Relaxed structures from a DFT study of the gas-phase abstraction Ir(EtCp)(chd) + CH3 → Ir(cyclo[CH2CHCHCHCHCH])(EtCp) + CH4; chd: 1,3-cyclohexadiene

They can include metastable forms and fragments. Learned potentials proposed many of the starting structures.

A free molecule (13 C, 16 H and 1 Ir atoms, doublet), relaxed in ωB97X-D3(BJ):
30
pbc="F F F"
Ir 0.778 0.519 0
C -2.447 -1.09 -1.144
H -2.205 -1.236 -2.209
H -3.431 -1.549 -0.963
H -1.692 -1.629 -0.551
C -2.456 0.39 -0.77
H -3.21 0.922 -1.378
H -2.766 0.508 0.281
C -1.127 1.073 -0.947
C -0.137 0.816 -1.965
H -0.192 0.032 -2.719
C 0.905 1.796 -1.86
H 1.782 1.867 -2.502
C 0.597 2.645 -0.759
H 1.195 3.484 -0.405
C -0.639 2.193 -0.191
H -1.148 2.64 0.663
C 2.219 0.198 1.509
H 2.954 0.959 1.779
C 2.426 -0.717 0.427
H 3.335 -0.7 -0.179
C 1.27 -1.546 0.158
H 1.313 -2.132 -0.768
C 0.558 -2.225 1.327
H 1.17 -3.057 1.732
H -0.38 -2.686 0.972
C 0.269 -1.173 2.351
H -0.556 -1.269 3.061
C 0.938 0.079 2.182
H 0.679 0.891 2.868

The reactants' complex (14 C, 20 H and 1 Ir atoms, doublet), relaxed in ωB97X-D3(BJ):
35
pbc="F F F"
Ir 0.619 0.69 0.409
C -0.948 -2.033 2.575
H -1.116 -3.101 2.785
H -1.577 -1.457 3.272
H -1.296 -1.818 1.553
C 0.528 -1.675 2.728
H 1.143 -2.328 2.088
H 0.851 -1.868 3.766
C 0.854 -0.242 2.395
C 2.147 0.245 2.005
H 3.034 -0.371 1.862
C 2.069 1.662 1.845
H 2.884 2.322 1.551
C 0.724 2.059 2.12
H 0.341 3.078 2.092
C -0.03 0.887 2.49
H -1.068 0.868 2.813
C 1.002 -0.113 -1.499
H 1.974 -0.53 -1.771
C 0.716 1.288 -1.609
H 1.458 2.005 -1.968
C -0.575 1.643 -1.058
H -0.749 2.719 -0.936
C -1.815 0.84 -1.43
H -2.159 1.117 -2.443
H -2.627 1.113 -0.738
C -1.505 -0.661 -1.337
H -2.183 -1.156 -0.624
H -1.654 -1.161 -2.311
C -0.068 -0.856 -0.868
H 0.186 -1.885 -0.582
C -0.289 -0.32 -4.797
H 0.218 -1.149 -4.3
H -0.385 0.637 -4.281
H -0.706 -0.452 -5.797
